Relaxed crystal structures

Ba3SrMg2Si4O14 (Cm), relaxed in r2SCAN:
{"group": "Cm", "cell": {"a": 11.496, "b": 11.617, "c": 5.345, "beta": 90.53}, "sites": [["Ba", "2a", 0, 0, 0], ["Ba", "4b", 0.1613, 0.3345, 0.9776], ["Sr", "2a", 0.3289, 0, 0.9949], ["Mg", "4b", 0.413, 0.2492, 0.4835], ["Si", "2a", 0.5185, 0, 0.4359], ["Si", "2a", 0.7974, 0, 0.4444], ["Si", "4b", 0.1694, 0.1354, 0.5338], ["O", "2a", 0.1695, 0, 0.6394], ["O", "2a", 0.5114, 0, 0.7358], ["O", "2a", 0.6583, 0, 0.3515], ["O", "2a", 0.8015, 0, 0.7447], ["O", "4b", 0.0522, 0.191, 0.6547], ["O", "4b", 0.173, 0.1354, 0.2332], ["O", "4b", 0.2819, 0.191, 0.6767], ["O", "4b", 0.3521, 0.3863, 0.3103], ["O", "4b", 0.4649, 0.1132, 0.2949]]}
